Relaxed structures from a DFT study of B on Si's site next to interstitial H in SiO2 (P3221)

They can include metastable forms and reference structures, such as a clean host or a free molecule. Learned potentials proposed many of the starting structures, and made any amorphous part.

A periodic cell (BHO96Si47, charge -2), relaxed in HSE06:
145
Lattice="-12.2981 4.2602 0 -2.4596 -12.7805 0 7.3788 4.2602 10.8321" pbc="T T T"
Si -13.524 -6.359 0.049
Si -8.527 -6.254 0.03
Si -3.595 -6.309 0.024
Si -6.02 -10.533 0.061
Si -6.032 -1.986 0.066
O -9.498 -1.735 0.62
O -12.029 2.48 0.643
O -7.07 2.468 0.605
O -2.141 -6.161 0.668
O -12.062 -6.095 0.674
O -7.108 -5.983 0.727
O -4.596 -10.295 0.765
O -4.626 -1.647 0.757
O -9.57 -6.757 1.144
O -2.227 -2.59 1.066
O -9.546 1.817 1.136
O -2.209 -11.149 1.205
O -4.658 -6.713 1.157
O -7.066 -2.48 1.205
O -11.954 -2.444 1.166
O -4.63 1.754 1.164
Si -11.015 -6.533 1.813
Si -8.534 -2.236 1.808
O -1.914 0.044 1.8
Si -1.263 1.548 1.794
Si -10.998 2.046 1.798
Si -6.085 1.996 1.791
Si -1.118 -6.557 1.872
Si -6.078 -6.499 1.86
Si -3.58 -2.215 1.88
O -9.076 -3.612 2.436
O -4.172 -3.638 2.408
O -11.45 -7.925 2.486
O -6.607 -7.884 2.485
O -6.63 0.634 2.451
O -11.438 0.666 2.483
O -1.432 -7.878 2.651
O -10.921 -5.394 2.944
O -1.085 -5.279 2.868
O 1.37 -1.078 2.938
O -6.051 3.147 2.915
H -3.186 -9.091 3.005
O -5.994 -5.399 3.031
O -8.499 -1.115 2.967
O -3.429 -1.251 3.137
O -1.546 1.666 3.367
Si -2.445 0.131 3.455
Si -7.539 -8.557 3.617
B -2.447 -8.354 3.6
Si -9.992 -4.26 3.595
Si -5.032 -4.243 3.623
Si -0.137 -4.222 3.586
Si -7.56 0.02 3.615
Si -9.997 4.304 3.623
O -3.255 -7.231 4.12
O 1.411 1.23 4.198
O -8.473 -7.437 4.304
O -10.905 -3.137 4.282
O -5.982 -3.101 4.261
O -1.044 -3.091 4.259
O -3.692 0.918 4.266
O -8.486 1.168 4.259
O -1.494 -0.544 4.637
O -1.75 -9.007 4.729
O -9.025 -4.903 4.712
O 0.768 -4.896 4.741
O -4.179 3.509 4.729
O -4.1 -4.838 4.789
O -6.654 -0.614 4.781
O -9.11 3.645 4.806
Si -3.527 -6.267 5.326
Si -3.671 2.098 5.345
Si 1.217 2.402 5.304
Si -8.558 -6.273 5.415
Si 1.281 -6.257 5.41
Si -6.098 -1.986 5.411
Si -1.139 -1.912 5.353
Si -8.571 2.269 5.436
O -9.564 -1.715 6.048
O 2.68 2.569 6.025
O -7.114 -6.029 6.071
O 0.288 -1.752 6.104
O -4.693 -1.698 6.117
O -2.277 2.407 6.086
O -7.127 2.494 6.103
O -2.195 -5.92 6.19
O -4.627 -6.829 6.402
O -7.123 -2.514 6.545
O -2.195 -2.375 6.493
O -4.691 1.666 6.538
O 0.264 1.803 6.483
O 0.288 -6.733 6.583
O 2.734 -2.508 6.594
O -7.156 6.081 6.553
Si -6.021 -6.548 7.139
Si -8.57 -2.259 7.192
Si -3.617 -2.187 7.201
Si -6.094 1.967 7.232
Si -1.17 2 7.16
Si 3.67 2.061 7.175
Si -1.156 -6.496 7.259
Si 1.29 -2.244 7.253
O 3.173 -7.901 7.792
O 3.199 0.669 7.846
O -4.096 4.88 7.833
O -1.649 -7.886 7.901
O -4.098 -3.566 7.877
O 0.803 -3.631 7.91
O -6.633 0.616 7.927
O -1.594 0.623 7.896
O -5.889 -5.418 8.288
O -1.084 3.133 8.319
O 3.813 -5.435 8.379
O -3.519 -1.092 8.38
O 1.393 -1.129 8.417
O -5.952 3.104 8.366
O 3.744 3.167 8.354
O -1.02 -5.422 8.462
Si 2.29 -8.531 8.99
Si -5.03 -4.259 8.991
Si -2.564 0.024 9.028
Si 2.363 -0.004 9.049
Si -0.148 4.234 9.012
Si -5.021 4.256 8.996
Si -0.091 -4.272 9.086
Si -7.559 -0.052 9.067
O 1.438 -7.377 9.717
O -6.021 -3.2 9.694
O 3.787 -3.202 9.723
O -1.027 -3.13 9.726
O -3.503 1.153 9.68
O -5.965 5.364 9.659
O -1.096 5.361 9.672
O 1.471 1.107 9.791
O 5.751 3.562 10.031
O -4.081 -4.889 10.132
O 3.359 -0.673 10.124
O -4.07 3.653 10.148
O 0.861 -4.883 10.234
O -6.646 -0.724 10.209
O -1.656 -0.625 10.193
O 0.77 3.594 10.174
Si 6.194 2.231 10.816
Si -3.587 2.282 10.831
Si -1.149 6.509 10.8

A periodic cell (BHO96Si47, charge -1, net moment 1 μB), relaxed in HSE06:
145
Lattice="-12.2981 4.2602 0 -2.4596 -12.7805 0 7.3788 4.2602 10.8321" pbc="T T T"
Si -6.104 -10.534 0.005
Si -3.615 -6.285 0
Si -10.979 -1.99 0.009
O -7.078 -6.037 0.631
O -2.163 -6.02 0.635
O -4.641 -1.699 0.623
O -7.14 2.556 0.626
O -4.649 -10.335 0.657
O -12.024 -6.058 0.664
O -9.535 -1.762 0.681
O -12.038 2.535 0.686
O -2.172 -11.133 1.06
O -2.192 -2.482 1.116
O -9.567 1.79 1.116
O -9.534 -6.755 1.166
O -4.62 -6.757 1.17
O -11.998 -2.483 1.158
O -7.075 -2.487 1.167
O -4.682 1.793 1.15
Si -3.583 -10.841 1.761
Si -10.998 -6.526 1.8
Si -6.081 -6.518 1.801
Si -1.155 -6.504 1.796
Si -8.522 -2.255 1.832
Si -3.637 -2.236 1.765
Si -10.996 2.026 1.799
Si -6.143 2.059 1.781
O -4.17 -3.631 2.359
O -6.637 0.678 2.447
O -11.481 -7.895 2.494
O -6.592 -7.894 2.454
O -1.659 -7.879 2.454
O -9.024 -3.638 2.482
O 0.778 -3.608 2.466
O -1.65 0.587 2.468
O -3.473 -9.701 2.902
O -6.022 -5.387 2.948
O -1.101 -5.368 2.936
O -6.042 3.174 2.95
O -10.909 -5.392 2.951
O -3.55 -1.15 2.953
O -8.436 -1.141 2.994
O 1.395 -1.137 2.978
Si -7.531 -8.507 3.614
Si -2.593 -8.543 3.585
Si -9.979 -4.267 3.622
Si -5.05 -4.256 3.558
Si -0.174 -4.237 3.604
Si -7.498 0.005 3.629
Si -2.61 -0.02 3.612
Si -9.969 4.254 3.628
O -3.553 -7.437 4.249
O -10.924 -3.119 4.244
O -5.952 -3.103 4.221
O -3.547 1.131 4.23
O -8.408 -7.349 4.299
O -1.123 -3.122 4.268
O -8.445 1.108 4.32
O 1.38 1.116 4.284
O -4.05 -4.908 4.636
O -1.662 -9.159 4.75
O -6.511 -0.62 4.741
O -9.071 -4.884 4.802
O 0.739 -4.888 4.762
O -1.729 -0.649 4.805
O -9.039 3.625 4.786
O -4.142 3.612 4.75
Si -3.617 -6.273 5.373
Si 1.267 -6.264 5.403
Si -6.054 -2.019 5.417
Si -3.622 2.239 5.398
Si 1.297 2.252 5.423
Si -8.52 -6.245 5.473
Si -1.224 -2.033 5.458
Si -8.536 2.251 5.451
O -2.162 -6.037 6.025
O -2.169 2.478 6.044
O 0.244 -1.78 6.082
O -9.598 -1.721 6.062
O -7.093 2.503 6.113
O 2.746 2.501 6.073
O -7.12 -5.967 6.189
O -4.647 -1.816 6.155
H -5.55 -4.228 6.413
O -4.644 -6.714 6.517
O -7.163 -2.479 6.486
O 0.27 -6.788 6.555
O -2.21 -2.55 6.615
O 2.727 -2.481 6.591
O -4.626 1.74 6.554
O 0.286 1.779 6.586
O -7.105 5.998 6.58
Si -1.18 -6.527 7.204
Si 1.268 -2.257 7.228
Si -8.575 -2.238 7.195
Si -6.052 2.015 7.244
Si -1.175 2.01 7.224
Si 3.749 1.995 7.228
Si -6.012 -6.375 7.32
Si -3.661 -2.359 7.336
O 3.187 -7.869 7.846
O -1.704 -7.901 7.854
O 0.779 -3.643 7.874
O -1.676 0.63 7.879
O 3.218 0.618 7.87
O -6.566 0.651 7.918
O -4.054 4.977 7.924
O -4.118 -3.707 8.021
O 3.832 -5.378 8.344
O -1.08 -5.412 8.363
O -3.542 -1.144 8.408
O 1.336 -1.13 8.381
O -1.126 3.144 8.369
O 3.824 3.113 8.386
O -5.92 3.165 8.361
O -5.851 -5.318 8.484
Si 2.289 -8.511 9.018
Si -0.16 -4.273 9.024
Si -7.5 -0.037 9.041
Si -2.609 -0.008 9.034
Si 2.291 -0.01 9.029
Si -5.001 4.31 9.028
Si -0.194 4.29 9.019
B -5.011 -4.258 9.058
O -5.888 -3.209 9.577
O 1.334 -7.398 9.681
O 3.854 -3.174 9.711
O -1.085 -3.132 9.673
O -3.522 1.149 9.687
O 1.375 1.134 9.692
O -5.98 5.412 9.679
O -1.101 5.442 9.653
O -4.191 -4.795 10.149
O 0.787 -4.89 10.176
O -6.584 -0.729 10.157
O 3.235 -0.662 10.16
O -1.661 -0.622 10.188
O 0.737 3.637 10.167
O -4.103 3.655 10.201
O 5.698 3.657 10.165
Si -6.035 -2.148 10.736
Si -1.161 -2.011 10.828
Si 1.285 2.279 10.824
Si 6.222 2.285 10.819
Si -1.224 6.624 10.764

A periodic cell (BHO96Si47, charge +1, net moment 1 μB), relaxed in HSE06:
145
Lattice="-12.2981 4.2602 0 -2.4596 -12.7805 0 7.3788 4.2602 10.8321" pbc="T T T"
Si -6.108 -10.544 0.012
Si -8.54 -6.295 0.006
Si -3.579 -6.278 0.003
Si -10.97 -1.966 0.002
O -4.635 -10.347 0.633
O -11.966 -6.108 0.647
O -7.056 -6.092 0.574
O -2.131 -5.997 0.642
O -9.519 -1.721 0.649
O -4.627 -1.725 0.643
O -12.065 2.568 0.643
O -7.099 2.531 0.669
O -2.174 -11.153 1.002
O -9.624 1.881 1.049
O -9.516 -6.762 1.204
O -4.593 -6.742 1.168
O -11.971 -2.483 1.153
O -7.076 -2.486 1.163
O -2.188 -2.503 1.158
O -4.646 1.784 1.195
Si -3.595 -10.851 1.755
Si -6.063 -6.524 1.779
Si -1.126 -6.499 1.796
Si -8.528 -2.241 1.81
Si -3.638 -2.249 1.801
Si -11.057 2.06 1.783
Si -10.964 -6.526 1.858
Si -6.085 2.05 1.854
O -6.573 -7.895 2.443
O -1.634 -7.891 2.423
O -4.168 -3.629 2.428
O 0.76 -3.585 2.437
O -11.477 -7.908 2.492
O -9.054 -3.62 2.452
O -1.628 0.575 2.465
O -6.631 0.683 2.49
O -3.426 -9.707 2.871
O -6.047 -5.38 2.915
O -10.916 -5.379 2.976
O -1.069 -5.388 2.96
O -8.468 -1.119 2.966
O -3.557 -1.137 2.963
O 1.366 -1.105 2.95
O -6.02 3.198 2.983
Si -7.494 -8.477 3.632
Si -2.571 -8.532 3.566
Si -5.098 -4.262 3.58
Si -9.976 -4.235 3.625
Si -0.156 -4.233 3.602
Si -7.553 0.018 3.637
Si -2.611 -0.012 3.611
Si -9.994 4.268 3.631
O -3.544 -7.416 4.203
O -10.931 -3.101 4.247
O -6.024 -3.128 4.248
O -3.535 1.158 4.21
O 1.364 1.164 4.229
O -8.348 -7.305 4.323
O -1.123 -3.131 4.271
O -8.501 1.142 4.286
O -4.16 -4.911 4.721
O -1.662 -9.126 4.756
O -9.044 -4.842 4.792
O 0.793 -4.847 4.75
O -6.62 -0.625 4.782
O -1.747 -0.65 4.817
O -9.105 3.634 4.81
O -4.098 3.645 4.762
Si -3.631 -6.291 5.359
Si 1.29 -6.234 5.396
Si -6.128 -2.02 5.409
Si -1.226 -2.036 5.446
Si -3.609 2.252 5.392
Si 1.312 2.273 5.401
Si -8.492 -6.191 5.483
Si -8.578 2.255 5.451
O -2.188 -6.029 6.03
O -2.157 2.461 6.047
O 2.775 2.492 6.027
O -4.685 -1.781 6.087
O 0.218 -1.784 6.102
O -9.56 -1.736 6.05
O -7.123 2.51 6.085
O -7.086 -5.873 6.216
O -4.637 -6.771 6.521
O -4.639 1.755 6.527
O 0.281 -6.721 6.557
O -2.251 -2.559 6.602
O -7.127 -2.533 6.563
O 2.704 -2.511 6.597
O 0.316 1.776 6.566
O -7.07 6.05 6.594
Si -1.181 -6.523 7.188
Si -8.576 -2.263 7.207
Si 1.253 -2.254 7.243
Si -6.072 2.022 7.205
Si -1.143 1.991 7.204
Si 3.757 1.999 7.208
Si -6.014 -6.443 7.285
Si -3.679 -2.204 7.25
O -1.68 -7.911 7.83
O 3.234 0.617 7.844
O 3.177 -7.883 7.869
O 0.723 -3.615 7.92
O -6.584 0.641 7.858
O -1.632 0.61 7.873
O -4.106 4.972 7.925
O -4.264 -3.519 8.053
O -1.136 -5.417 8.373
O 3.833 -5.402 8.361
O -3.567 -1.072 8.374
O 1.341 -1.122 8.382
O -5.953 3.146 8.352
O -1.096 3.118 8.359
O 3.779 3.118 8.37
O -5.733 -5.39 8.491
B -5.007 -4.323 8.947
Si 2.243 -8.52 9.019
Si -0.194 -4.295 9.045
Si -7.492 -0.036 8.995
Si -2.582 0.025 9.03
Si 2.318 -0.01 9.014
Si -0.137 4.237 8.992
Si -5.055 4.293 9.034
O -5.848 -3.299 9.617
O -1.064 5.394 9.649
O 1.298 -7.397 9.68
O -1.222 -3.233 9.731
O 1.4 1.121 9.694
O -3.495 1.172 9.679
O -6.023 5.404 9.678
O 3.91 -3.209 9.754
O -3.925 -4.81 10.029
H -3.119 -4.265 9.956
O -6.481 -0.766 10.038
O 3.274 -0.675 10.128
O 0.75 -4.902 10.198
O -1.679 -0.671 10.171
O 0.78 3.627 10.162
O 5.647 3.644 10.171
O -4.125 3.668 10.195
Si -6.009 -2.077 10.799
Si 1.307 2.258 10.829
Si 6.171 2.271 10.822
Si -1.126 6.477 10.811

A periodic cell (BHO96Si47), relaxed in HSE06:
145
Lattice="-12.2981 4.2602 0 -2.4596 -12.7805 0 7.3788 4.2602 10.8321" pbc="T T T"
Si -6.049 -10.563 0.044
Si -8.533 -6.295 0.008
Si -3.599 -6.279 0.012
Si -6.064 -2.001 0
Si -1.16 -2 0.022
Si -8.446 2.243 0.031
O -4.573 -10.324 0.633
O -11.982 -6.139 0.56
O -7.062 -6.069 0.612
O -2.144 -6.03 0.647
O -9.522 -1.761 0.617
O -4.612 -1.739 0.642
O -6.977 2.347 0.678
O -12.004 2.503 0.657
O -2.13 -11.126 1.075
O -9.532 1.829 1.14
O -9.524 -6.761 1.188
O -4.604 -6.757 1.179
O -11.979 -2.485 1.151
O -7.07 -2.489 1.164
O -2.16 -2.488 1.188
O -4.526 1.714 1.256
Si -3.549 -10.828 1.778
Si -11.006 -6.529 1.78
Si -6.068 -6.523 1.801
Si -1.129 -6.503 1.807
Si -8.532 -2.246 1.792
Si -3.619 -2.238 1.81
Si -10.982 2.034 1.806
Si -5.993 1.938 1.878
O -9.052 -3.62 2.447
O -4.156 -3.616 2.437
O -11.488 -7.883 2.497
O -6.583 -7.895 2.463
O -1.638 -7.869 2.481
O -1.619 0.6 2.478
O -11.477 0.653 2.472
O -6.513 0.577 2.553
O -3.448 -9.685 2.914
O -6.025 -5.38 2.937
O -1.057 -5.368 2.945
O -10.97 -5.349 2.88
O -8.483 -1.109 2.934
O -3.545 -1.119 2.967
O 1.38 -1.113 2.968
O -5.969 3.106 2.99
Si -7.506 -8.52 3.628
Si -2.58 -8.524 3.612
Si -10.016 -4.254 3.575
Si -5.078 -4.255 3.592
Si -0.127 -4.24 3.613
Si -7.553 -0.004 3.637
Si -2.59 -0.001 3.619
Si -9.986 4.276 3.631
O -10.944 -3.117 4.235
O -8.485 1.163 4.235
O -3.514 1.161 4.239
O -8.447 -7.39 4.277
O -3.55 -7.416 4.271
O -6.007 -3.123 4.261
O -1.085 -3.126 4.269
O 1.366 1.15 4.266
O -9.106 -4.908 4.734
O -4.123 -4.895 4.72
O -1.663 -9.135 4.789
O 0.791 -4.878 4.777
O -6.708 -0.652 4.841
O -1.714 -0.649 4.811
O -9.077 3.646 4.804
O -4.103 3.652 4.785
Si -8.54 -6.252 5.415
Si -3.62 -6.263 5.404
Si 1.296 -6.27 5.405
Si -6.117 -2.021 5.43
Si -8.564 2.253 5.423
Si -3.602 2.26 5.413
Si 1.306 2.262 5.432
Si -1.218 -2.041 5.453
O -9.542 -1.792 6.045
O -7.095 -5.958 6.058
O -2.164 -6.023 6.051
O 0.215 -1.804 6.143
O -4.672 -1.706 6.06
O -7.113 2.477 6.076
O -2.156 2.49 6.077
O 2.765 2.489 6.069
O -4.631 1.75 6.543
O 0.292 -6.764 6.568
O -4.636 -6.69 6.577
O -7.095 -2.57 6.591
O -2.262 -2.574 6.569
O 2.711 -2.522 6.56
O 0.305 1.765 6.594
O -7.073 6.029 6.585
Si -1.165 -6.532 7.21
Si -6.071 -6.378 7.238
Si -8.549 -2.273 7.22
Si -3.704 -2.261 7.224
Si -6.068 2.019 7.215
Si -1.153 1.994 7.235
Si 3.768 1.993 7.229
Si 1.28 -2.277 7.253
O -4.346 -3.601 7.85
O -1.692 -7.909 7.853
O 3.211 -7.891 7.89
O 0.799 -3.65 7.945
O -1.666 0.609 7.872
O 3.254 0.61 7.871
O -6.565 0.659 7.912
O -4.109 5.043 7.943
O 3.842 -5.378 8.337
O -6.014 -5.199 8.339
O -5.951 3.188 8.316
O -1.082 -5.424 8.386
O -3.549 -1.151 8.38
O 1.382 -1.144 8.393
O -1.093 3.113 8.395
O 3.826 3.106 8.394
B -5.421 -4.001 8.614
Si 2.293 -8.534 9.047
Si -7.508 -0.017 9.03
Si -2.603 -0.021 9.023
Si 2.327 -0.012 9.035
Si -5.044 4.311 9.026
Si -0.152 4.256 9.027
Si -0.144 -4.308 9.068
O -6.014 -3.177 9.526
O 1.349 -7.409 9.703
O -1.143 -3.212 9.72
O 3.85 -3.161 9.709
O -3.53 1.118 9.677
O 1.396 1.123 9.691
O -6.024 5.383 9.716
O -1.071 5.398 9.688
H -3.107 -4.339 9.914
O 0.765 -4.931 10.243
O -6.579 -0.699 10.154
O -1.663 -0.67 10.164
O 3.264 -0.648 10.181
O -4.114 3.633 10.156
O 0.794 3.628 10.172
O 5.694 3.632 10.199
O -3.868 -4.808 10.271
Si -6.054 -2.113 10.728
Si -3.602 2.26 10.813

A periodic cell (BHO96Si47, charge -1, net moment 1 μB), relaxed in HSE06:
145
Lattice="-12.2981 4.2602 0 -2.4596 -12.7805 0 7.3788 4.2602 10.8321" pbc="T T T"
Si -3.601 -6.323 0.028
Si -8.532 -6.238 0.014
Si -13.52 -6.326 0.06
O -4.58 -10.51 0.469
O -9.531 -1.75 0.637
O -12.041 2.502 0.649
O -7.081 2.466 0.628
O -2.164 -6.167 0.71
O -12.047 -6.077 0.665
O -7.107 -5.958 0.701
O -4.641 -1.761 0.674
O -9.564 -6.753 1.135
O -4.67 -6.777 1.138
O -2.199 -2.563 1.115
O -11.979 -2.499 1.142
O -4.624 1.736 1.12
O -2.207 -11.056 1.243
O -7.094 -2.521 1.15
O -9.561 1.819 1.155
Si -3.74 -10.98 1.779
Si -11.008 -6.528 1.808
Si -6.096 -6.534 1.822
Si -8.542 -2.26 1.8
Si -3.639 -2.343 1.801
Si -6.071 1.97 1.78
Si -11.011 2.059 1.809
Si -1.117 -6.58 1.879
O -1.779 0.318 2.253
O -6.645 -7.926 2.405
O -4.181 -3.746 2.375
O -6.583 0.589 2.431
O -11.469 -7.913 2.481
O -9.063 -3.631 2.459
O -11.467 0.679 2.488
O -1.456 -7.916 2.658
O -1.053 -5.33 2.906
O 1.342 -1.061 2.947
O -6.02 3.083 2.941
O -4.054 -10.052 3.019
O -6.001 -5.475 3.035
O -10.916 -5.401 2.953
O -8.471 -1.134 2.952
O -3.571 -1.327 3.051
H -3.293 -9.298 3.298
Si -7.532 -8.566 3.583
Si -9.987 -4.275 3.616
Si -5.056 -4.307 3.614
Si -0.12 -4.243 3.606
Si -2.628 -0.114 3.557
Si -7.528 -0.003 3.597
Si -10.009 4.316 3.622
B -2.253 -8.27 3.795
O -3.151 -7.242 4.235
O -5.983 -3.134 4.225
O -3.575 1.023 4.2
O -8.442 1.162 4.227
O 1.39 1.246 4.211
O -8.458 -7.432 4.253
O -10.909 -3.147 4.289
O -1.054 -3.123 4.284
O -1.646 -0.626 4.738
O -4.141 3.565 4.719
O -1.521 -8.937 4.84
O -9.04 -4.924 4.75
O -4.107 -4.859 4.785
O 0.807 -4.896 4.753
O -6.621 -0.645 4.764
O -9.117 3.638 4.792
Si -3.62 2.173 5.334
Si -8.518 -6.301 5.4
Si 1.298 -6.271 5.424
Si -3.499 -6.234 5.398
Si -6.082 -2.026 5.392
Si -1.148 -1.991 5.423
Si -8.556 2.26 5.406
Si 1.325 2.397 5.36
O -7.062 -6.051 6.034
O -2.202 2.42 6.036
O 2.798 2.461 6.033
O -9.541 -1.771 6.06
O -4.645 -1.752 6.055
O 0.289 -1.742 6.103
O -7.116 2.494 6.082
O -2.169 -5.844 6.227
O -4.589 -6.807 6.466
O -7.09 -2.547 6.541
O 2.739 -2.544 6.545
O -4.657 1.697 6.488
O 0.313 1.846 6.508
O 0.291 -6.724 6.595
O -2.177 -2.471 6.567
O -7.054 5.982 6.568
Si -6.012 -6.539 7.158
Si -8.534 -2.283 7.206
Si 1.309 -2.277 7.23
Si -3.625 -2.212 7.214
Si -6.067 1.984 7.201
Si -1.138 2.015 7.165
Si 3.777 1.954 7.192
Si -1.145 -6.482 7.282
O -1.676 -7.876 7.884
O 3.228 -7.912 7.862
O 0.785 -3.66 7.863
O -4.148 -3.558 7.91
O -6.576 0.626 7.902
O -1.587 0.631 7.87
O 3.271 0.577 7.859
O -4.075 4.885 7.852
O -5.934 -5.406 8.309
O 3.86 -5.416 8.348
O -3.533 -1.064 8.338
O -5.939 3.122 8.338
O -1.105 3.145 8.32
O 1.428 -1.188 8.412
O 3.835 3.068 8.354
O -1.034 -5.431 8.5
Si 2.272 -8.548 8.998
Si -5.07 -4.258 9.027
Si -7.518 -0.032 9.038
Si -2.571 0.039 9.001
Si 2.371 -0.045 9.043
Si -0.16 4.246 9.009
Si -5.027 4.272 8.998
Si -0.1 -4.262 9.07
O 1.265 -7.434 9.585
O -3.504 1.184 9.637
O -5.978 5.406 9.635
O -6.057 -3.203 9.737
O 3.828 -3.17 9.685
O -1.018 -3.107 9.705
O 1.429 1.083 9.699
O -1.102 5.361 9.692
O 0.768 3.58 10.149
O -4.104 -4.893 10.151
O 0.863 -4.886 10.201
O -6.618 -0.693 10.198
O 3.327 -0.665 10.184
O -1.679 -0.615 10.175
O 5.653 3.616 10.169
O -4.121 3.66 10.183
Si 1.297 -6.331 10.769
Si 1.303 2.225 10.83
Si 6.193 2.243 10.815
Si -3.61 2.275 10.823
Si -1.16 6.511 10.82

A periodic cell (BHO96Si47, charge -2), relaxed in HSE06:
145
Lattice="-12.2981 4.2602 0 -2.4596 -12.7805 0 7.3788 4.2602 10.8321" pbc="T T T"
Si -6.134 -10.549 0.036
Si -8.535 -6.281 0.008
Si -3.627 -6.287 0.006
Si -10.954 -1.957 0.027
O -7.061 -6.1 0.626
O -2.166 -6.015 0.617
O -4.648 -1.686 0.609
O -4.662 -10.352 0.654
O -12.042 -6.044 0.709
O -9.533 -1.717 0.734
O -7.154 2.457 0.701
O -12.036 2.567 0.664
O -2.186 -2.474 1.033
O -2.183 -11.151 1.063
O -7.091 -2.51 1.104
O -9.596 1.753 1.115
O -4.607 -6.782 1.186
O -9.541 -6.742 1.178
O -12.002 -2.45 1.151
O -4.678 1.801 1.213
Si -3.623 -2.27 1.716
Si -3.594 -10.854 1.759
Si -6.072 -6.55 1.813
Si -11 -6.519 1.825
Si -1.165 -6.497 1.782
Si -11.021 2.026 1.785
Si -8.494 -2.254 1.85
Si -6.143 2 1.867
O -4.109 -3.718 2.211
O -1.655 -7.881 2.434
O 0.71 -3.591 2.449
O -11.465 -7.894 2.52
O -6.581 -7.923 2.479
O -9.023 -3.652 2.459
O -1.656 0.579 2.474
O -6.546 0.621 2.575
O -3.475 -9.702 2.888
O -6.022 -5.399 2.927
O -1.142 -5.368 2.927
O -3.497 -1.216 2.929
O -10.909 -5.386 2.976
O -8.371 -1.178 3.024
O 1.39 -1.136 2.961
O -6.064 3.175 2.986
Si -5.028 -4.23 3.453
Si -2.583 -8.552 3.569
Si -7.529 -8.525 3.641
Si -9.965 -4.253 3.621
Si -0.228 -4.226 3.595
Si -2.615 -0.059 3.609
Si -9.947 4.215 3.637
Si -7.366 -0.137 3.769
O -5.865 -2.967 3.938
O -10.894 -3.092 4.241
O -3.562 1.093 4.217
O -3.527 -7.451 4.253
O -8.373 -7.345 4.332
O -1.175 -3.12 4.27
O 1.411 1.067 4.326
O -8.353 0.998 4.404
O -4.004 -4.901 4.508
O -1.639 -9.191 4.711
O 0.686 -4.878 4.744
O -9.062 -4.877 4.798
O -1.719 -0.648 4.813
O -9.015 3.532 4.755
O -4.142 3.572 4.766
O -6.448 -0.81 4.856
Si -3.615 -6.226 5.316
Si 1.237 -6.239 5.397
Si -3.629 2.186 5.397
Si 1.311 2.238 5.424
Si -8.505 -6.223 5.489
Si -5.939 -2.37 5.53
Si -1.228 -2.036 5.473
Si -8.5 2.18 5.467
O -2.175 -5.986 6.004
H -5.581 -3.753 6.018
O 0.27 -1.813 6.045
O -2.168 2.427 6.032
O -9.685 -1.619 6.11
O 2.751 2.506 6.085
O -7.13 -5.916 6.226
O -4.588 -1.69 6.233
O -7.083 2.513 6.156
O 0.222 -6.806 6.515
O -4.652 -6.645 6.455
O -7.266 -2.425 6.521
O 2.741 -2.505 6.611
O -4.618 1.7 6.567
O 0.293 1.79 6.59
O -7.102 6.017 6.585
O -2.164 -2.53 6.672
Si -1.212 -6.511 7.179
Si 1.273 -2.273 7.218
Si -8.641 -2.184 7.206
Si -1.173 1.998 7.223
Si 3.753 1.989 7.237
Si -5.987 -6.326 7.31
Si -6.035 1.996 7.266
Si -3.644 -2.331 7.369
O -1.753 -7.886 7.816
O 3.049 -7.814 7.822
O 0.768 -3.64 7.893
O -1.644 0.621 7.901
O 3.234 0.594 7.853
O -3.995 5 7.903
O -6.575 0.661 7.967
O -4.045 -3.691 8.077
O -1.085 -5.419 8.357
O 3.767 -5.366 8.405
O 1.324 -1.125 8.355
O -1.144 3.146 8.355
O 3.8 3.084 8.418
O -5.857 3.168 8.358
O -5.792 -5.3 8.488
O -3.49 -1.158 8.501
Si 2.241 -8.5 9.018
Si -0.177 -4.279 9.032
Si 2.29 -0.019 9.008
Si -4.946 4.33 9.003
Si -0.208 4.291 9.002
B -4.952 -4.247 9.07
Si -7.521 -0.047 9.061
Si -2.567 -0.003 9.074
O -5.847 -3.214 9.607
O -5.932 5.442 9.625
O 1.266 -7.439 9.737
O 3.837 -3.177 9.728
O -1.107 -3.145 9.687
O 1.391 1.145 9.653
O -3.466 1.172 9.719
O -1.108 5.432 9.66
O 0.746 3.638 10.128
O 5.721 3.687 10.116
O 0.757 -4.912 10.187
O -4.153 -4.809 10.188
O -6.6 -0.739 10.176
O 3.21 -0.675 10.154
O -1.6 -0.603 10.225
O -4.064 3.684 10.196
Si -6.034 -2.152 10.752
Si 1.287 2.28 10.796
Si 6.241 2.312 10.765
Si -1.222 6.594 10.794
